Relaxed structures from a DFT study of one Pt atom on free-standing monolayer h-BN with a 21.8° tilt boundary of pentagons and heptagons, with N-N bonds

They can include metastable forms and reference structures, such as a clean host or a free molecule. Learned potentials proposed many of the starting structures, and made any amorphous part.

A slab (B48N48Pt), relaxed in r2SCAN+rVV10:
97
Lattice="13.253 0 0 0 19.338 0 0 0 14" pbc="T T F"
N 2.938 19.336 5.805
N 9.554 19.331 5.78
N 5.173 0.713 5.943
B 3.8 1.107 5.884
B 10.419 1.1 5.912
B 10.413 18.223 5.901
N 11.789 18.617 5.931
N 11.793 0.708 5.958
B 3.796 18.231 5.97
N 5.17 18.622 5.995
B 1.558 0.047 6.149
N 0.967 1.401 6.13
B 12.811 1.694 6.148
N 3.307 2.407 6.067
N 9.929 2.39 6.133
B 8.161 19.334 6.051
N 7.595 1.359 6.198
B 6.186 1.684 6.169
B 1.88 2.549 6.203
N 3.313 16.942 6.228
N 9.928 16.936 6.161
B 6.186 17.654 6.232
N 7.596 17.972 6.224
B 8.503 2.52 6.279
N 5.692 3.065 6.338
N 12.314 3.069 6.333
B 4.28 3.416 6.346
B 8.502 16.812 6.324
B 12.769 17.647 6.262
N 0.954 17.979 6.264
B 10.903 3.409 6.385
N 12.309 16.266 6.431
N 1.408 3.883 6.473
N 8.034 3.857 6.547
B 4.284 15.933 6.501
B 10.897 15.923 6.455
N 5.694 16.279 6.452
B 1.903 16.804 6.457
B 6.623 4.137 6.591
B 13.248 4.147 6.557
N 8.035 15.48 6.628
N 3.798 4.735 6.661
N 10.422 4.725 6.704
B 2.362 4.942 6.726
B 6.624 15.205 6.697
B 13.248 15.197 6.693
N 1.407 15.468 6.657
B 8.987 4.925 6.782
N 3.799 14.618 6.832
N 10.42 14.611 6.789
N 6.154 5.479 6.88
N 12.778 5.484 6.862
B 4.748 5.792 6.931
B 11.373 5.789 6.945
B 2.363 14.407 6.895
B 8.985 14.411 6.866
B 11.372 13.548 7.035
N 6.154 13.864 6.994
N 12.778 13.857 6.977
N 1.882 6.242 7.1
N 8.508 6.231 7.139
B 4.749 13.553 7.062
B 0.461 6.535 7.159
B 7.087 6.528 7.185
N 1.882 13.099 7.235
N 8.508 13.105 7.225
N 4.284 7.125 7.251
N 10.909 7.122 7.266
N 10.909 12.211 7.334
B 0.46 12.803 7.27
B 7.087 12.808 7.272
B 9.482 7.25 7.438
B 2.857 7.255 7.418
N 4.284 12.213 7.353
N 6.603 7.876 7.5
N 13.23 7.878 7.488
B 5.194 8.261 7.468
B 11.819 8.261 7.467
B 5.194 11.069 7.52
B 11.819 11.068 7.512
B 2.857 12.077 7.52
B 9.482 12.08 7.505
N 4.644 9.663 7.633
N 11.269 9.663 7.628
N 6.604 11.454 7.559
N 13.229 11.451 7.559
B 0.973 8.829 7.84
B 7.599 8.83 7.845
N 2.372 8.482 7.895
N 8.998 8.484 7.899
B 3.204 9.658 7.866
B 9.829 9.66 7.861
B 0.973 10.488 7.878
B 7.6 10.489 7.872
N 8.998 10.836 7.939
N 2.372 10.833 7.951
Pt 1.119 18.33 8.22

A slab (B48N48Pt), relaxed in r2SCAN+rVV10:
97
Lattice="13.253 0 0 0 19.338 0 0 0 14" pbc="T T F"
N 2.926 0.016 5.573
N 5.173 0.726 5.749
B 3.797 1.121 5.694
B 3.79 18.246 5.684
N 5.164 18.634 5.748
N 9.918 16.941 5.828
B 1.536 0.013 5.874
N 3.304 2.411 5.914
N 3.299 16.951 5.874
B 6.177 17.653 5.936
B 10.899 15.911 6.005
N 12.317 16.257 6.019
B 1.876 16.815 6.015
B 8.492 16.801 5.99
B 12.819 17.634 6.002
N 0.964 17.978 5.99
N 7.585 17.965 6.016
B 10.399 18.234 6.041
N 11.78 18.624 5.984
N 0.976 1.368 6.07
B 6.184 1.68 6.073
B 1.881 2.536 6.094
B 4.272 15.929 6.101
N 5.683 16.271 6.062
N 5.691 3.064 6.215
B 4.28 3.418 6.201
B 13.249 15.179 6.245
N 1.405 15.47 6.231
N 8.025 15.452 6.158
B 8.154 19.315 6.228
N 7.581 1.342 6.263
N 10.42 14.582 6.261
B 6.614 15.186 6.254
B 12.854 1.682 6.411
B 8.501 2.492 6.424
N 12.317 3.056 6.39
N 1.408 3.87 6.373
B 8.983 14.383 6.362
N 3.792 14.607 6.394
N 9.555 19.279 6.44
N 11.827 0.615 6.47
N 9.926 2.341 6.542
B 10.904 3.384 6.505
N 8.032 3.854 6.474
B 6.622 4.14 6.458
B 13.249 4.146 6.477
N 3.798 4.738 6.506
B 11.371 13.528 6.546
N 6.147 13.847 6.542
N 12.778 13.837 6.506
B 2.358 14.404 6.462
N 10.421 4.73 6.6
B 2.362 4.941 6.579
B 4.742 13.544 6.633
B 10.414 1.035 6.688
B 8.986 4.93 6.662
N 6.153 5.491 6.698
N 12.78 5.498 6.697
B 4.747 5.802 6.747
N 8.505 13.086 6.743
B 11.374 5.804 6.768
B 0.458 12.798 6.847
B 7.084 12.798 6.831
N 1.878 13.099 6.815
N 1.883 6.253 6.918
N 8.505 6.252 6.944
N 10.907 12.204 6.893
B 7.085 6.547 6.982
B 0.462 6.552 6.962
N 4.283 7.141 7.041
N 10.908 7.146 7.035
N 4.279 12.215 6.963
B 11.818 11.077 7.141
B 2.853 12.088 7.139
B 9.481 12.079 7.075
B 2.856 7.273 7.21
B 9.482 7.276 7.217
N 13.23 7.903 7.249
B 5.192 8.28 7.224
B 11.819 8.284 7.207
B 5.19 11.08 7.171
N 6.601 11.461 7.182
N 13.227 11.461 7.186
N 6.602 7.899 7.27
N 4.639 9.684 7.344
N 11.267 9.685 7.322
B 7.599 10.517 7.546
B 0.972 8.859 7.586
B 7.599 8.861 7.592
B 3.2 9.687 7.584
B 9.829 9.69 7.565
B 0.97 10.516 7.56
N 2.368 10.864 7.624
N 8.998 10.868 7.591
N 2.37 8.512 7.659
N 8.998 8.516 7.659
Pt 12.007 0.802 8.427

A slab (B48N48Pt), relaxed in r2SCAN+rVV10:
97
Lattice="13.253 0 0 0 19.338 0 0 0 14" pbc="T T F"
N 2.923 0.016 5.802
N 9.539 0.012 5.792
B 3.785 1.123 5.912
B 10.404 1.116 5.943
B 3.782 18.245 5.945
B 10.398 18.239 5.893
N 11.774 18.634 5.93
N 5.158 0.728 5.965
N 11.778 0.724 5.98
N 5.155 18.636 5.984
B 8.146 0.01 6.063
N 3.292 2.418 6.126
N 9.913 16.948 6.131
B 1.544 0.059 6.151
N 0.953 1.412 6.165
N 7.58 1.371 6.233
B 6.171 1.696 6.209
B 12.796 1.706 6.188
N 9.914 2.403 6.188
N 3.299 16.951 6.182
B 6.171 17.665 6.213
B 12.754 17.658 6.241
N 0.94 17.99 6.244
N 7.581 17.985 6.213
B 8.489 2.53 6.333
B 1.865 2.559 6.261
B 8.488 16.823 6.298
N 5.678 3.074 6.401
N 12.3 3.079 6.393
B 4.265 3.424 6.417
B 10.888 3.418 6.449
B 10.882 15.933 6.415
N 5.68 16.288 6.414
N 12.294 16.275 6.392
B 1.889 16.812 6.419
N 1.394 3.89 6.547
B 4.269 15.941 6.455
N 8.02 3.865 6.616
B 13.233 4.154 6.628
B 13.233 15.204 6.647
N 1.393 15.474 6.606
N 8.021 15.489 6.59
B 6.608 4.144 6.662
N 3.784 4.74 6.742
N 10.406 14.619 6.745
B 6.609 15.213 6.658
N 10.408 4.732 6.778
B 2.348 4.948 6.806
B 2.349 14.414 6.845
B 8.971 14.419 6.826
N 3.784 14.625 6.783
B 8.972 4.932 6.855
N 12.764 5.491 6.937
N 12.764 13.864 6.933
N 6.139 5.486 6.955
B 4.734 5.799 7.006
B 11.359 5.797 7.015
B 4.734 13.562 7.024
B 11.358 13.557 6.996
N 6.14 13.873 6.957
N 1.868 6.249 7.179
N 8.493 6.239 7.212
B 0.446 6.543 7.23
B 0.446 12.813 7.234
B 7.072 12.818 7.243
N 1.867 13.107 7.193
N 8.493 13.114 7.19
B 7.072 6.537 7.253
N 4.27 7.135 7.317
N 10.895 7.132 7.326
N 4.27 12.224 7.328
N 10.895 12.222 7.309
B 2.842 7.266 7.483
B 9.468 7.262 7.499
N 13.215 7.891 7.541
B 5.179 8.274 7.514
B 11.805 8.274 7.51
B 5.179 11.083 7.516
B 11.805 11.081 7.505
N 6.589 11.468 7.547
N 13.215 11.465 7.542
B 2.842 12.09 7.493
B 9.467 12.093 7.481
N 6.589 7.888 7.553
N 11.255 9.678 7.646
N 4.629 9.679 7.653
N 2.357 8.501 7.941
N 8.984 8.502 7.943
B 0.959 8.848 7.877
B 7.585 8.849 7.881
B 3.189 9.677 7.886
B 9.815 9.679 7.879
B 0.958 10.507 7.878
B 7.585 10.508 7.876
N 2.357 10.853 7.944
N 8.984 10.855 7.934
Pt 1.121 18.291 8.208

A slab (B48N48Pt), relaxed in r2SCAN+rVV10:
97
Lattice="13.253 0 0 0 19.338 0 0 0 14" pbc="T T F"
Pt 11.867 18.125 4.98
B 10.402 18.194 6.669
N 9.542 0.005 6.757
N 2.931 0 6.872
N 11.824 18.655 6.88
N 5.166 0.717 7.046
B 3.793 1.109 6.988
B 3.794 18.234 7.035
B 10.39 1.071 7.114
N 5.165 18.627 7.08
B 1.538 19.334 7.135
B 8.165 19.331 7.115
N 11.776 0.695 7.19
N 3.298 2.399 7.218
N 9.926 16.944 7.162
B 12.836 17.614 7.181
N 0.963 1.357 7.296
B 6.183 1.675 7.319
N 3.305 16.951 7.299
B 6.187 17.661 7.308
N 0.973 17.976 7.312
N 7.596 17.976 7.278
N 7.59 1.344 7.367
B 12.812 1.671 7.378
B 1.874 2.521 7.389
B 1.882 16.82 7.44
B 8.512 16.823 7.381
N 9.92 2.34 7.466
B 8.492 2.493 7.53
N 5.687 3.053 7.514
B 4.274 3.403 7.521
B 10.895 15.952 7.526
N 5.692 16.29 7.536
N 12.314 16.286 7.522
N 12.313 3.027 7.633
B 4.281 15.944 7.581
B 10.896 3.36 7.705
N 1.403 3.847 7.708
N 1.406 15.493 7.739
N 8.038 15.501 7.734
N 8.027 3.833 7.787
B 6.616 4.121 7.791
B 13.246 4.114 7.824
B 6.627 15.223 7.795
B 13.246 15.219 7.8
N 3.793 4.718 7.853
B 2.357 4.918 7.933
N 3.797 14.632 7.914
N 10.422 14.646 7.914
N 10.418 4.685 7.991
B 8.981 4.897 8.03
B 2.36 14.429 7.984
B 8.987 14.437 7.98
N 6.149 5.467 8.063
N 12.776 5.454 8.11
B 4.744 5.781 8.105
N 6.154 13.882 8.093
N 12.778 13.883 8.106
B 11.37 5.762 8.187
B 4.749 13.569 8.152
B 11.371 13.578 8.161
N 1.878 6.225 8.288
N 8.503 6.216 8.337
N 1.88 13.121 8.335
N 8.508 13.126 8.332
B 0.457 6.521 8.353
B 7.082 6.521 8.356
N 4.281 7.121 8.398
N 4.283 12.227 8.441
N 10.909 12.233 8.448
B 0.458 12.825 8.379
B 7.087 12.826 8.369
N 10.907 7.109 8.451
B 9.478 7.245 8.604
B 2.853 7.252 8.562
N 6.599 7.877 8.631
N 13.226 7.876 8.634
B 5.19 8.264 8.59
B 11.816 8.26 8.612
B 5.193 11.082 8.609
B 11.817 11.085 8.619
N 6.602 11.469 8.645
B 2.855 12.095 8.604
B 9.481 12.099 8.603
N 4.643 9.672 8.727
N 11.269 9.671 8.738
N 13.227 11.468 8.657
B 0.971 8.841 8.942
B 7.595 8.843 8.944
B 3.202 9.671 8.95
B 7.597 10.502 8.95
N 2.369 8.495 8.994
N 8.993 8.497 9.006
B 9.827 9.672 8.955
B 0.971 10.501 8.958
N 2.37 10.845 9.02
N 8.995 10.847 9.014

A slab (B48N48Pt), relaxed in r2SCAN+rVV10:
97
Lattice="13.253 0 0 0 19.338 0 0 0 14" pbc="T T F"
Pt 0.812 18.025 5.073
N 2.953 0.007 6.714
B 1.528 0.036 6.793
N 9.548 0.004 6.88
B 3.804 1.113 6.883
B 10.414 1.112 6.938
B 3.801 18.235 6.887
N 5.171 0.715 7.001
N 11.786 0.717 6.979
B 10.406 18.24 7.035
N 5.169 18.627 7.005
B 8.154 0.005 7.115
N 0.968 1.392 7.059
B 12.812 1.7 7.111
N 3.307 2.409 7.073
N 9.923 2.409 7.113
B 1.899 16.759 7.148
N 3.317 16.931 7.088
B 12.774 17.627 7.07
N 0.968 17.951 7.064
N 11.772 18.635 7.081
N 7.591 1.369 7.232
B 6.183 1.689 7.216
B 1.878 2.542 7.191
N 9.919 16.946 7.232
B 6.181 17.657 7.245
B 8.5 2.531 7.289
N 12.314 3.079 7.3
N 12.304 16.253 7.331
N 7.588 17.981 7.277
N 5.688 3.067 7.382
B 4.276 3.415 7.381
B 10.902 3.421 7.361
B 4.283 15.925 7.405
B 10.893 15.922 7.434
N 5.69 16.277 7.421
B 8.495 16.82 7.368
N 1.407 3.875 7.49
B 13.247 4.15 7.549
N 1.407 15.451 7.481
N 8.031 3.866 7.561
B 6.619 4.14 7.624
B 13.242 15.184 7.563
N 8.028 15.48 7.629
N 3.794 4.731 7.703
N 10.42 4.735 7.694
N 3.795 14.607 7.717
B 6.618 15.203 7.673
B 2.358 4.934 7.759
B 8.985 4.933 7.787
B 2.361 14.394 7.765
B 8.981 14.411 7.85
N 10.416 14.606 7.755
N 6.15 5.481 7.914
N 12.778 5.487 7.862
B 11.372 5.795 7.941
N 12.776 13.85 7.886
B 4.744 5.79 7.969
B 4.744 13.547 7.991
B 11.369 13.543 7.979
N 6.149 13.86 7.953
N 1.879 6.238 8.132
N 1.879 13.096 8.144
N 8.506 6.236 8.153
B 0.458 6.535 8.174
B 7.084 6.532 8.208
B 0.457 12.799 8.189
B 7.082 12.807 8.245
N 8.503 13.104 8.201
N 4.28 7.125 8.282
N 10.907 7.127 8.268
N 4.28 12.211 8.295
N 10.906 12.21 8.297
B 2.852 7.254 8.444
B 9.481 7.255 8.448
N 6.6 7.88 8.518
N 13.227 7.881 8.495
B 5.19 8.263 8.483
B 11.817 8.264 8.465
B 5.19 11.071 8.494
B 11.816 11.069 8.478
N 6.599 11.455 8.541
N 13.227 11.453 8.505
B 2.852 12.079 8.456
B 9.479 12.081 8.48
N 4.639 9.667 8.626
N 11.267 9.667 8.615
B 0.969 8.836 8.839
B 0.969 10.495 8.843
N 2.367 8.489 8.904
N 8.997 8.489 8.91
B 7.598 8.836 8.855
B 3.199 9.666 8.854
B 9.828 9.665 8.857
B 7.597 10.495 8.866
N 2.367 10.843 8.911
N 8.996 10.841 8.927

A slab (B48N48Pt), relaxed in r2SCAN+rVV10:
97
Lattice="13.253 0 0 0 19.338 0 0 0 14" pbc="T T F"
N 2.376 8.482 4.889
N 8.985 8.483 4.881
B 0.977 8.828 4.922
B 9.82 9.658 4.925
B 0.977 10.488 4.924
N 2.376 10.835 4.892
N 8.985 10.833 4.884
B 7.588 8.827 4.96
B 3.206 9.658 4.957
B 7.588 10.489 4.962
N 11.266 9.658 5.113
B 9.473 7.22 5.245
N 13.227 7.858 5.195
B 11.814 8.239 5.22
N 4.646 9.658 5.185
B 11.814 11.076 5.224
N 13.227 11.458 5.199
B 2.857 7.227 5.299
N 6.597 7.852 5.257
B 5.19 8.242 5.302
B 5.19 11.073 5.306
N 6.597 11.463 5.261
B 2.857 12.088 5.306
B 9.473 12.095 5.252
N 10.905 7.084 5.372
N 10.905 12.231 5.379
N 1.881 6.196 5.546
N 8.501 6.184 5.504
B 0.46 6.5 5.463
B 7.08 6.488 5.505
N 4.283 7.093 5.474
N 4.283 12.222 5.481
B 0.46 12.815 5.471
B 7.08 12.826 5.512
N 8.5 13.13 5.513
B 11.366 5.735 5.637
N 1.881 13.119 5.555
B 11.366 13.58 5.646
N 12.776 5.438 5.694
N 12.776 13.876 5.704
B 8.978 4.866 5.826
N 6.152 5.427 5.795
B 4.747 5.747 5.758
B 4.747 13.568 5.768
N 6.152 13.887 5.805
B 8.978 14.448 5.836
N 10.412 4.662 5.874
B 2.358 4.89 5.928
B 2.358 14.424 5.938
N 10.412 14.652 5.884
B 13.247 4.118 6.046
N 3.795 4.683 6.013
N 3.795 14.631 6.023
N 8.037 3.792 6.088
B 6.623 4.081 6.082
B 6.623 15.234 6.092
B 13.247 15.197 6.056
N 8.037 15.522 6.098
N 1.401 3.833 6.194
N 1.4 15.481 6.204
N 12.306 3.079 6.34
B 10.889 3.368 6.285
B 10.889 15.946 6.294
N 12.306 16.235 6.35
B 8.516 2.47 6.445
N 5.691 3.018 6.388
B 4.273 3.37 6.369
B 4.273 15.944 6.379
N 5.691 16.296 6.397
B 8.516 16.844 6.453
N 7.617 1.323 6.641
B 6.193 1.645 6.633
N 9.936 2.338 6.631
B 1.854 2.512 6.586
B 1.854 16.802 6.594
N 9.936 16.977 6.639
B 6.193 17.669 6.639
N 7.617 17.992 6.646
N 3.287 2.38 6.706
N 3.287 16.934 6.715
N 5.155 0.703 6.903
N 0.915 1.387 6.853
N 0.915 17.929 6.859
N 5.155 18.613 6.906
B 8.231 19.327 6.891
B 3.775 1.093 6.97
B 12.786 1.861 6.984
B 12.785 17.455 6.991
B 3.775 18.222 6.974
B 1.473 19.327 7.008
N 2.903 19.327 7.139
B 10.426 1.189 7.324
B 10.426 18.128 7.329
N 9.611 19.328 7.369
N 11.782 1.274 7.821
N 11.782 18.044 7.826
Pt 12.308 19.331 9.119

A slab (B48N48Pt), relaxed in r2SCAN+rVV10:
97
Lattice="13.253 0 0 0 19.338 0 0 0 14" pbc="T T F"
Pt 13.165 19.133 5.048
N 0.806 17.209 5.42
N 11.762 17.942 5.518
N 11.898 1.272 5.629
B 12.71 16.902 5.794
B 10.536 1.218 6.12
B 1.812 16.488 6.14
B 10.457 18.122 6.1
N 9.695 0.01 6.185
B 1.463 0.469 6.193
B 12.792 2.13 6.305
N 3.243 16.856 6.348
N 2.816 0.064 6.361
N 0.984 1.789 6.417
B 3.675 18.213 6.367
N 12.23 15.823 6.547
B 8.273 0.008 6.593
N 9.925 16.888 6.631
N 5.074 18.612 6.573
N 5.116 0.709 6.723
B 3.752 1.143 6.651
N 9.986 2.425 6.729
N 7.646 1.352 6.84
N 1.384 15.234 6.795
B 4.235 15.902 6.839
B 6.157 17.667 6.768
N 7.608 17.998 6.769
B 6.204 1.653 6.936
N 3.326 2.469 6.892
B 1.929 2.785 6.859
N 12.327 3.319 6.94
B 10.836 15.772 6.893
N 5.66 16.279 6.949
B 8.502 16.814 6.911
B 8.562 2.522 6.995
B 13.235 14.919 6.992
B 10.899 3.506 7.07
N 5.725 3.041 7.233
N 3.782 14.576 7.248
B 4.32 3.433 7.266
N 1.441 4.047 7.285
B 2.349 14.305 7.31
B 6.595 15.225 7.326
N 8.015 15.506 7.328
N 8.077 3.84 7.417
B 0.019 4.309 7.366
B 6.662 4.114 7.51
N 10.375 14.575 7.522
N 3.832 4.747 7.644
N 10.428 4.764 7.588
N 12.763 13.736 7.645
B 8.999 4.934 7.702
B 2.403 5.025 7.702
B 4.732 13.557 7.661
N 6.137 13.884 7.674
B 8.946 14.425 7.654
N 6.185 5.46 7.846
N 12.795 5.571 7.845
B 11.346 13.516 7.812
B 4.783 5.797 7.925
B 11.377 5.828 7.908
N 1.881 13.069 7.905
B 0.463 12.75 8.037
N 8.521 6.231 8.115
B 7.103 6.528 8.143
N 4.279 12.227 8.058
B 7.06 12.843 8.072
N 8.477 13.14 8.093
N 1.909 6.285 8.172
B 0.481 6.59 8.22
N 4.308 7.133 8.258
N 10.913 7.146 8.282
B 5.188 11.1 8.326
B 2.861 12.088 8.278
N 10.887 12.222 8.257
B 9.482 7.268 8.424
N 6.614 7.886 8.423
B 5.209 8.283 8.405
N 6.59 11.49 8.39
B 9.454 12.115 8.416
B 2.889 7.289 8.478
B 11.824 8.289 8.507
N 4.654 9.692 8.522
B 11.811 11.086 8.472
N 13.231 11.449 8.49
N 13.243 7.918 8.579
N 11.259 9.688 8.63
B 7.591 8.859 8.757
B 3.226 9.704 8.815
B 9.811 9.693 8.821
B 7.576 10.526 8.752
N 2.395 10.885 8.849
N 8.986 8.512 8.855
B 1.001 8.868 8.914
B 0.994 10.524 8.858
N 8.972 10.871 8.857
N 2.407 8.522 8.952

A slab (B48N48Pt), relaxed in r2SCAN+rVV10:
97
Lattice="13.253 0 0 0 19.338 0 0 0 14" pbc="T T F"
Pt 12.311 0.012 4.878
N 11.785 1.289 6.18
N 11.784 18.059 6.166
N 9.614 0.004 6.628
B 10.429 1.203 6.676
B 10.428 18.142 6.664
N 2.905 0.002 6.858
B 1.476 0.002 6.989
B 3.777 1.106 7.031
B 12.788 1.873 7.019
B 12.788 17.468 7
B 3.777 18.235 7.019
B 8.234 0.002 7.106
N 5.158 0.715 7.097
N 0.917 1.399 7.148
N 0.917 17.941 7.134
N 5.158 18.625 7.089
N 3.29 2.392 7.3
N 3.29 16.946 7.274
N 7.619 18.004 7.347
N 7.619 1.335 7.359
B 6.195 1.657 7.369
N 9.939 2.35 7.373
B 1.856 2.524 7.419
B 1.856 16.814 7.395
N 9.939 16.988 7.35
B 6.195 17.681 7.354
B 8.518 16.856 7.537
B 8.518 2.482 7.559
N 5.694 3.029 7.618
B 4.275 3.381 7.638
B 4.275 15.955 7.609
N 12.309 16.246 7.637
N 5.694 16.307 7.592
N 12.309 3.09 7.666
B 10.891 3.38 7.721
B 10.891 15.957 7.692
N 1.403 3.844 7.814
N 1.403 15.491 7.782
N 8.04 3.803 7.918
B 6.625 4.091 7.925
B 6.625 15.244 7.897
B 13.249 15.207 7.93
N 8.04 15.532 7.89
B 13.249 4.128 7.962
N 3.797 4.694 7.997
B 2.361 14.435 8.048
N 3.797 14.641 7.964
N 10.415 4.673 8.134
B 2.361 4.9 8.082
N 10.415 14.663 8.102
B 8.981 4.877 8.182
N 6.155 5.438 8.213
B 4.749 13.579 8.221
N 6.155 13.898 8.184
B 8.981 14.459 8.152
N 12.778 5.449 8.315
B 4.749 5.757 8.25
B 11.369 13.59 8.341
N 12.778 13.887 8.282
B 11.369 5.745 8.371
N 1.883 13.13 8.432
N 1.883 6.206 8.464
N 8.503 6.195 8.504
B 0.462 6.511 8.545
B 7.083 6.499 8.503
N 4.285 7.103 8.534
N 4.285 12.233 8.51
B 0.462 12.826 8.517
B 7.083 12.837 8.478
N 8.503 13.141 8.476
N 10.907 7.095 8.634
N 10.907 12.242 8.611
B 2.859 7.238 8.709
N 6.599 7.863 8.748
B 5.193 8.253 8.702
B 5.193 11.085 8.689
N 6.599 11.475 8.732
B 2.859 12.099 8.685
B 9.476 12.107 8.739
B 9.475 7.231 8.761
N 13.229 7.869 8.811
B 11.817 8.251 8.783
N 4.648 9.669 8.815
B 11.817 11.087 8.77
N 13.229 11.469 8.793
N 11.269 9.67 8.886
B 7.591 8.839 9.042
B 3.209 9.67 9.042
B 7.591 10.501 9.034
N 2.378 8.494 9.116
N 8.987 8.496 9.122
B 0.979 8.84 9.081
B 9.822 9.67 9.074
B 0.979 10.5 9.071
N 2.378 10.847 9.101
N 8.987 10.845 9.111

A slab (B48N48Pt), relaxed in r2SCAN+rVV10:
97
Lattice="13.253 0 0 0 19.338 0 0 0 14" pbc="T T F"
N 2.373 8.467 5.026
N 8.998 8.466 5.032
B 9.83 9.641 5.049
B 0.974 10.471 5.03
B 7.599 10.47 5.03
N 2.372 10.816 4.962
N 8.997 10.814 4.954
B 0.974 8.812 5.074
B 7.6 8.811 5.081
B 3.205 9.642 5.051
N 4.647 9.646 5.273
N 11.272 9.647 5.265
B 11.819 11.061 5.347
N 6.603 11.444 5.313
N 13.229 11.445 5.311
B 9.482 12.077 5.324
N 6.605 7.853 5.411
N 13.23 7.853 5.401
B 5.196 8.239 5.433
B 11.82 8.236 5.426
B 5.194 11.057 5.367
B 2.856 12.07 5.362
B 2.858 7.228 5.47
B 9.484 7.224 5.47
N 4.284 12.204 5.526
N 10.911 12.216 5.477
N 4.287 7.098 5.632
N 10.912 7.092 5.625
B 0.46 12.806 5.561
B 7.086 12.806 5.558
N 1.882 13.103 5.615
N 8.507 13.112 5.567
B 0.461 6.502 5.705
B 7.091 6.501 5.713
B 11.373 13.567 5.719
N 1.883 6.207 5.759
N 8.511 6.202 5.76
B 4.747 13.548 5.799
N 6.152 13.863 5.837
N 12.779 13.875 5.792
B 11.374 5.75 5.928
B 4.752 5.76 5.937
B 8.985 14.434 5.865
N 10.422 14.646 5.902
N 6.157 5.447 5.998
N 12.781 5.446 5.987
B 2.361 14.412 5.963
N 3.796 14.613 6.04
B 2.363 4.901 6.112
B 8.991 4.892 6.114
B 6.619 15.208 6.11
B 13.249 15.216 6.079
N 8.03 15.497 6.11
N 3.8 4.698 6.182
N 10.425 4.683 6.182
N 1.407 15.482 6.194
B 10.9 15.971 6.195
B 6.63 4.105 6.291
B 13.249 4.109 6.289
N 12.317 16.302 6.276
N 1.409 3.835 6.351
N 8.041 3.826 6.352
B 4.278 15.924 6.383
N 5.69 16.274 6.397
B 8.495 16.834 6.385
N 9.924 16.989 6.44
N 5.695 3.036 6.539
B 4.284 3.382 6.502
B 1.878 16.803 6.534
B 1.886 2.503 6.626
N 12.317 3.039 6.554
B 10.898 3.372 6.555
B 6.186 17.647 6.623
B 12.816 17.652 6.564
N 7.593 17.978 6.58
N 0.977 1.345 6.722
B 6.19 1.66 6.732
B 8.515 2.499 6.68
N 3.301 16.923 6.701
N 0.966 17.964 6.658
N 7.598 1.343 6.751
N 3.308 2.371 6.772
B 10.394 18.247 6.83
N 11.78 18.624 6.77
N 5.168 0.688 6.935
B 12.839 1.703 6.858
N 9.929 2.374 6.902
N 5.17 18.598 6.923
B 1.541 19.32 6.859
B 8.168 19.322 6.87
B 3.798 1.08 6.996
B 3.797 18.205 6.969
N 11.827 0.653 7.129
N 2.934 19.31 7.123
N 9.546 19.3 7.223
B 10.405 1.108 7.354
Pt 11.863 1.115 9.046

A slab (B48N48Pt), relaxed in r2SCAN+rVV10:
97
Lattice="13.253 0 0 0 19.338 0 0 0 14" pbc="T T F"
N 11.67 18.196 5.169
B 12.61 17.08 5.251
N 0.77 17.457 5.42
N 12.161 15.8 5.703
B 1.817 16.595 5.935
B 10.421 18.195 5.903
B 10.777 15.73 6.149
N 9.864 16.88 6.112
B 13.183 14.907 6.219
N 1.363 15.241 6.206
N 3.21 16.968 6.242
N 9.729 0.005 6.51
B 4.217 15.951 6.537
B 8.477 16.816 6.531
N 7.596 18.016 6.645
B 3.664 18.294 6.566
Pt 13.073 18.707 6.622
B 2.329 14.299 6.728
N 5.639 16.31 6.655
B 6.15 17.703 6.663
N 5.078 18.666 6.696
B 8.278 0.013 6.757
N 12.731 13.695 6.849
N 10.343 14.515 6.768
N 3.76 14.59 6.77
N 7.991 15.489 6.837
B 6.575 15.23 6.906
N 2.845 0.074 6.967
B 8.928 14.397 7.044
N 5.142 0.71 7.097
B 10.577 1.02 7.115
N 7.667 1.339 7.148
B 11.318 13.471 7.076
B 1.473 0.357 7.205
B 4.714 13.567 7.185
N 6.115 13.89 7.215
B 3.783 1.107 7.314
B 6.228 1.649 7.282
N 1.855 13.048 7.254
N 11.976 0.778 7.402
B 8.578 2.483 7.436
B 0.432 12.745 7.353
N 10.016 2.295 7.506
N 8.467 13.138 7.544
N 5.75 3.031 7.626
N 4.266 12.245 7.583
B 7.047 12.859 7.609
N 8.094 3.839 7.705
B 2.839 12.113 7.737
N 10.874 12.225 7.657
N 1.031 1.568 7.813
B 12.854 1.827 7.806
N 3.364 2.373 7.78
B 6.679 4.126 7.773
B 4.351 3.396 7.852
B 10.926 3.376 7.876
N 13.214 11.487 7.929
B 9.451 12.139 7.898
B 1.966 2.627 7.979
N 12.347 3.135 8.041
N 10.446 4.722 8.04
B 9.017 4.934 7.965
N 6.195 5.493 8.003
B 5.178 11.145 7.962
B 11.799 11.119 7.987
N 6.58 11.534 8.013
N 3.855 4.738 8.122
N 1.466 3.935 8.231
B 0.041 4.202 8.222
B 4.795 5.826 8.15
B 11.393 5.818 8.238
N 8.533 6.275 8.187
B 7.114 6.58 8.179
B 2.426 4.994 8.277
N 12.808 5.545 8.324
N 4.314 7.192 8.332
N 10.926 7.184 8.332
N 6.619 7.957 8.334
B 5.211 8.35 8.312
N 4.647 9.764 8.276
N 11.261 9.752 8.335
B 9.492 7.329 8.412
B 11.83 8.347 8.411
B 0.972 10.612 8.422
B 7.579 10.605 8.434
N 2.369 10.966 8.391
N 1.923 6.323 8.464
B 0.493 6.62 8.471
B 3.214 9.805 8.538
B 9.817 9.778 8.544
N 8.978 10.954 8.48
B 2.896 7.369 8.56
N 13.245 7.991 8.559
B 7.599 8.95 8.579
N 8.993 8.61 8.701
B 0.994 8.985 8.729
N 2.401 8.656 8.831
